Relaxed structures: Fm-3m Au(110) on C2/m HgCdO2(010)

6 cells of Au(110) on 2 of HgCdO2(010), with [1-10] along [100]; the film is strained by +3.9% and +1.2% in the plane and −2.7% along its normal. The learned potential PET-MAD placed the film on the substrate, for up to three pairs of terminations. DFT then relaxed up to 6 Å on each side of the interface, with the rest of the substrate held and the rest of the film rigid, and the same atoms of each slab alone.

The interface (Au48Cd26Hg26O52), relaxed in r2SCAN+rVV10:
152
Lattice="6.0187 0 0 -2.7884 12.5218 0 0 0 46.08" pbc="T T F"
O 2.026 4.288 6.831
Hg 1.619 6.232 6.827
O 3.641 10.549 6.831
Hg 3.234 12.492 6.827
O -0.413 1.91 6.862
O 1.202 8.171 6.862
Cd 3.819 3.108 7.014
Cd -0.584 9.369 7.014
Cd 0.809 3.113 8.43
Cd 2.424 9.373 8.43
O 2.738 1.934 8.585
O 4.903 4.299 8.572
Hg -1.391 6.247 8.566
O -1.666 8.195 8.585
O 0.5 10.56 8.572
Hg 0.224 12.508 8.566
O -0.203 1.959 10.244
O 1.82 4.291 10.233
O 1.412 8.22 10.244
O 3.436 10.552 10.233
Cd 3.818 3.126 10.271
Hg 1.616 6.256 10.251
Cd -0.586 9.387 10.271
Hg -2.788 12.517 10.251
Hg 3.009 0 11.966
O 2.813 1.982 11.966
Cd 0.808 3.13 11.966
O 4.821 4.279 11.966
Hg -1.394 6.261 11.966
O -1.591 8.243 11.966
Cd 2.423 9.391 11.966
O 0.418 10.54 11.966
Hg 0 0 13.698
O -0.197 1.982 13.698
Cd 3.817 3.13 13.698
O 1.812 4.279 13.698
Hg 1.615 6.261 13.698
O 1.418 8.243 13.698
Cd -0.587 9.391 13.698
O 3.427 10.54 13.698
Hg 3.009 0 15.43
O 2.813 1.982 15.43
Cd 0.808 3.13 15.43
O 4.821 4.279 15.43
Hg -1.394 6.261 15.43
O -1.591 8.243 15.43
Cd 2.423 9.391 15.43
O 0.418 10.54 15.43
Hg 0 0 17.161
O -0.197 1.982 17.161
Cd 3.817 3.13 17.161
O 1.812 4.279 17.161
Hg 1.615 6.261 17.161
O 1.418 8.243 17.161
Cd -0.587 9.391 17.161
O 3.427 10.54 17.161
Hg 3.009 0 18.893
O 2.813 1.982 18.893
Cd 0.808 3.13 18.893
O 4.821 4.279 18.893
Hg -1.394 6.261 18.893
O -1.591 8.243 18.893
Cd 2.423 9.391 18.893
O 0.418 10.54 18.893
Hg 0 0 20.625
O -0.197 1.982 20.625
Cd 3.817 3.13 20.625
O 1.812 4.279 20.625
Hg 1.615 6.261 20.625
O 1.418 8.243 20.625
Cd -0.587 9.391 20.625
O 3.427 10.54 20.625
Hg 3.009 0 22.356
O 2.813 1.982 22.356
Cd 0.808 3.13 22.356
O 4.821 4.279 22.356
Hg -1.394 6.261 22.356
O -1.591 8.243 22.356
Cd 2.423 9.391 22.356
O 0.418 10.54 22.356
Cd -0.559 9.378 24.024
Hg 0.004 0.009 24.066
O -0.224 1.973 24.06
Cd 3.798 3.124 24.096
O 1.79 4.264 24.108
Hg 1.615 6.234 24.077
O 1.431 8.209 24.064
O 3.475 10.561 24.061
O -1.567 8.151 25.718
Cd 2.486 9.373 25.731
O 0.515 10.601 25.708
Hg 3.016 0.038 25.828
O 2.752 1.997 25.864
Cd 0.757 3.087 25.858
O 4.789 4.212 25.903
Hg 4.636 6.182 25.852
Cd -0.518 9.396 27.247
O -0.368 1.781 27.356
Hg 1.685 6.354 27.376
O 1.402 8.33 27.428
Hg 3.17 12.32 27.41
O 1.842 4.347 27.457
O 3.55 10.352 27.487
Cd 3.768 3.058 27.567
Au 3.926 0.859 29.498
Au 4.145 5.061 29.543
Au 1.126 1.023 29.618
Au 0.96 4.838 29.614
Au -1.995 9.21 29.599
Au 1.181 9.234 29.554
Au -0.427 7.154 30.709
Au -0.336 11.283 30.701
Au -0.55 2.872 30.848
Au 2.633 3.011 30.835
Au 2.572 7.05 30.757
Au 2.67 11.4 30.778
Au 0.978 0.852 32.343
Au 3.972 0.853 32.329
Au 1.013 5.078 32.312
Au 4.046 5.074 32.342
Au -1.881 9.227 32.314
Au 1.113 9.23 32.279
Au -0.5 2.973 33.683
Au 2.496 2.968 33.673
Au -0.429 7.152 33.661
Au 2.572 7.162 33.664
Au -0.347 11.304 33.658
Au 2.656 11.292 33.672
Au 0.964 0.881 35.119
Au 3.974 0.881 35.119
Au 1.038 5.055 35.119
Au 4.048 5.055 35.119
Au -1.898 9.229 35.119
Au 1.112 9.229 35.119
Au -0.502 2.968 36.471
Au 2.507 2.968 36.471
Au -0.428 7.142 36.471
Au 2.581 7.142 36.471
Au -0.355 11.316 36.471
Au 2.654 11.316 36.471
Au 0.965 0.878 38.062
Au 3.974 0.878 38.062
Au 1.039 5.052 38.062
Au 4.048 5.052 38.062
Au -1.897 9.226 38.062
Au 1.112 9.226 38.062
Au -0.502 2.965 39.223
Au 2.507 2.965 39.223
Au -0.428 7.139 39.223
Au 2.581 7.139 39.223
Au -0.355 11.313 39.223
Au 2.655 11.313 39.223

The strained slab of Fm-3m Au(110) alone (Au48), relaxed in r2SCAN+rVV10:
48
Lattice="6.0187 0 0 -2.7884 12.5218 0 0 0 23.04" pbc="T T F"
Au 0.975 0.885 6.724
Au 3.984 0.885 6.724
Au 1.048 5.059 6.724
Au 4.058 5.059 6.724
Au -1.887 9.233 6.724
Au 1.122 9.233 6.724
Au -0.494 2.972 7.872
Au 2.516 2.972 7.872
Au -0.42 7.146 7.872
Au 2.589 7.146 7.872
Au -0.346 11.32 7.872
Au 2.663 11.32 7.872
Au 0.972 0.884 9.466
Au 3.982 0.884 9.466
Au 1.046 5.058 9.466
Au 4.055 5.058 9.466
Au -1.89 9.232 9.466
Au 1.12 9.232 9.466
Au -0.496 2.971 10.788
Au 2.514 2.971 10.788
Au -0.422 7.145 10.788
Au 2.587 7.145 10.788
Au -0.349 11.319 10.788
Au 2.661 11.319 10.788
Au 0.971 0.885 12.247
Au 3.98 0.885 12.247
Au 1.045 5.059 12.247
Au 4.054 5.059 12.247
Au -1.891 9.233 12.247
Au 1.119 9.233 12.247
Au -0.495 2.971 13.6
Au 2.514 2.971 13.6
Au -0.422 7.145 13.6
Au 2.587 7.145 13.6
Au -0.348 11.319 13.6
Au 2.661 11.319 13.6
Au 0.972 0.881 15.19
Au 3.981 0.881 15.19
Au 1.045 5.055 15.19
Au 4.055 5.055 15.19
Au -1.89 9.229 15.19
Au 1.119 9.229 15.19
Au -0.495 2.969 16.351
Au 2.514 2.969 16.351
Au -0.422 7.143 16.351
Au 2.588 7.143 16.351
Au -0.348 11.316 16.351
Au 2.661 11.316 16.351
